Relaxed structures from a DFT study of the gas-phase ligand exchange Pt(CH3)2(cod) + AlCl3 → Pt(CH3)(cod)Cl + Al(CH3)Cl2; cod: 1,5-cyclooctadiene

They can include metastable forms and fragments. Learned potentials proposed many of the starting structures.

A free molecule (10 C, 18 H and 1 Pt atoms, singlet), relaxed in ωB97X-D3(BJ):
29
pbc="F F F"
Pt 0.008 0.467 -0.902
C 1.358 0.762 -2.427
H 2.398 0.55 -2.121
H 1.318 1.789 -2.822
H 1.11 0.085 -3.264
C -1.317 1.554 -2.041
H -1.265 1.285 -3.108
H -2.363 1.434 -1.707
H -1.061 2.626 -1.966
C -1.548 -0.412 0.438
H -2.437 -0.449 -0.199
C -1.178 0.831 0.927
H -1.815 1.682 0.666
C -0.189 1.093 2.044
H -0.696 1.02 3.023
H 0.138 2.14 1.945
C 1.051 0.18 2.017
H 0.858 -0.758 2.557
H 1.865 0.676 2.567
C 1.539 -0.132 0.61
H 2.436 0.403 0.284
C 1.169 -1.246 -0.128
H 1.817 -1.529 -0.964
C 0.167 -2.302 0.287
H 0.66 -3.066 0.917
H -0.153 -2.821 -0.63
C -1.078 -1.744 1.003
H -0.895 -1.643 2.083
H -1.896 -2.474 0.908

A free molecule (9 C, 1 Cl, 15 H and 1 Pt atoms, singlet), relaxed in ωB97X-D3(BJ):
26
pbc="F F F"
Pt -0.579 0.884 -0.82
C -0.178 2.872 -1.037
H -0.005 3.084 -2.103
H -1.063 3.447 -0.72
H 0.696 3.207 -0.455
C 0.286 0.9 1.105
H 0.328 1.944 1.435
C 1.259 0.491 0.17
H 1.965 1.259 -0.164
C 1.731 -0.949 -0.003
H 2.795 -0.938 -0.283
H 1.684 -1.467 0.966
C 0.946 -1.722 -1.079
H 1.062 -2.811 -0.931
H 1.38 -1.499 -2.066
C -0.524 -1.366 -1.151
H -0.988 -1.446 -2.139
C -1.363 -1.153 -0.081
H -2.431 -1.054 -0.3
C -0.968 -1.322 1.375
H -0.192 -2.096 1.458
H -1.836 -1.705 1.931
C -0.501 -0.007 2.028
H 0.09 -0.218 2.937
H -1.384 0.562 2.36
Cl -2.211 1.103 -2.433

The products' complex (1 Al, 10 C, 3 Cl, 18 H and 1 Pt atoms, singlet), relaxed in ωB97X-D3(BJ):
33
pbc="F F F"
Pt 0.704 0.273 -0.019
C -1.102 3.837 3.154
H -1.199 4.822 2.666
H -1.851 3.793 3.962
H -0.104 3.787 3.621
C 2.386 0.574 1.096
H 2.072 0.815 2.123
H 3.059 -0.298 1.123
H 2.937 1.434 0.685
C -0.686 0.219 -1.841
H -0.891 1.282 -2.009
C -1.385 -0.393 -0.828
H -2.071 0.233 -0.25
C -1.501 -1.892 -0.632
H -1.466 -2.394 -1.609
H -2.496 -2.106 -0.215
C -0.437 -2.464 0.321
H -0.325 -3.553 0.168
H -0.775 -2.326 1.359
C 0.92 -1.805 0.212
H 1.563 -1.963 1.084
C 1.559 -1.402 -0.984
H 2.644 -1.268 -0.934
C 0.995 -1.64 -2.38
H 0.417 -2.575 -2.38
H 1.835 -1.805 -3.071
C 0.147 -0.467 -2.902
H 0.817 0.292 -3.334
H -0.506 -0.805 -3.726
Al -1.363 2.397 1.888
Cl 0.248 2.613 0.275
Cl -3.181 2.383 0.758
Cl -0.966 0.402 2.622

The reactants' complex (1 Al, 10 C, 3 Cl, 18 H and 1 Pt atoms, singlet), relaxed in ωB97X-D3(BJ):
33
pbc="F F F"
Pt 0.428 -0.326 0.633
C 2.427 -0.497 1.056
H 3.056 0.004 0.307
H 2.488 0.053 2.014
H 2.844 -1.495 1.25
C 0.023 -1.724 2.079
H -0.305 -1.104 2.934
H 0.87 -2.333 2.411
H -0.806 -2.393 1.8
C -1.744 -0.271 -0.253
H -2.054 -1.312 -0.14
C -1.691 0.486 0.894
H -2.021 -0.001 1.817
C -1.481 1.981 1.003
H -2.463 2.487 0.983
H -1.061 2.183 2.002
C -0.554 2.584 -0.065
H -1.1 2.749 -1.004
H -0.231 3.579 0.276
C 0.686 1.75 -0.343
H 1.615 2.086 0.131
C 0.8 0.817 -1.346
H 1.803 0.48 -1.615
C -0.289 0.364 -2.288
H 0.014 -0.618 -2.678
H -0.312 1.046 -3.157
C -1.698 0.252 -1.677
H -2.223 1.217 -1.72
H -2.279 -0.444 -2.3
Al 1.22 -2.478 -0.439
Cl 2.07 -4.02 0.746
Cl -0.609 -3.16 -1.314
Cl 2.579 -1.941 -1.997
